Relaxed structures from a DFT study of a free-standing 0.99 nm diameter [111] nanowire of Au (Fm-3m); 31 atoms per repeat

They can include metastable forms, forms that only their symmetry keeps from distorting, and reference structures, such as a clean host or a free molecule. Many lattices were held, and may come from another functional.

A wire (31 Au atoms), relaxed in PBEsol:
31
Lattice="7.1486 0 0 0 19.9 0 0 -9.95 17.2339" pbc="T F F"
Au 2.438 4.205 4.535
Au 4.711 5.745 4.535
Au 4.904 3.262 5.65
Au 0 4.975 5.636
Au 2.245 6.688 5.65
Au 2.438 1.825 5.909
Au 4.711 8.125 5.91
Au 0 2.394 7.127
Au 0 7.556 7.127
Au 4.711 1.055 7.243
Au 2.438 8.895 7.243
Au 2.318 4.186 7.251
Au 4.831 5.764 7.251
Au 2.245 1.549 8.617
Au 4.831 3.397 8.617
Au 0 4.975 8.617
Au 2.318 6.553 8.617
Au 4.904 8.401 8.617
Au 4.711 1.055 9.991
Au 2.318 4.186 9.983
Au 4.831 5.764 9.983
Au 2.438 8.895 9.991
Au 0 2.394 10.107
Au 0 7.556 10.107
Au 2.438 1.825 11.324
Au 4.711 8.125 11.324
Au 4.904 3.262 11.584
Au 0 4.975 11.598
Au 2.245 6.688 11.584
Au 2.438 4.205 12.698
Au 4.711 5.745 12.699

A wire (31 Au atoms), relaxed in r2SCAN:
31
Lattice="7.1486 0 0 0 19.9 0 0 -9.95 17.2339" pbc="T F F"
Au 2.439 4.197 4.497
Au 4.71 5.753 4.497
Au 4.929 3.217 5.571
Au 0 4.975 5.567
Au 2.219 6.733 5.571
Au 2.439 1.796 5.883
Au 4.71 8.154 5.883
Au 0 2.334 7.092
Au 0 7.616 7.092
Au 4.71 1.018 7.231
Au 2.307 4.18 7.24
Au 4.842 5.77 7.24
Au 2.439 8.932 7.231
Au 2.219 1.458 8.617
Au 4.842 3.385 8.617
Au 0 4.975 8.617
Au 2.307 6.565 8.617
Au 4.929 8.492 8.617
Au 4.71 1.018 10.003
Au 2.307 4.18 9.994
Au 4.842 5.77 9.994
Au 2.439 8.932 10.003
Au 0 2.334 10.142
Au 0 7.616 10.142
Au 2.439 1.796 11.351
Au 4.71 8.154 11.351
Au 4.929 3.217 11.663
Au 0 4.975 11.667
Au 2.219 6.733 11.663
Au 2.439 4.197 12.737
Au 4.71 5.753 12.737
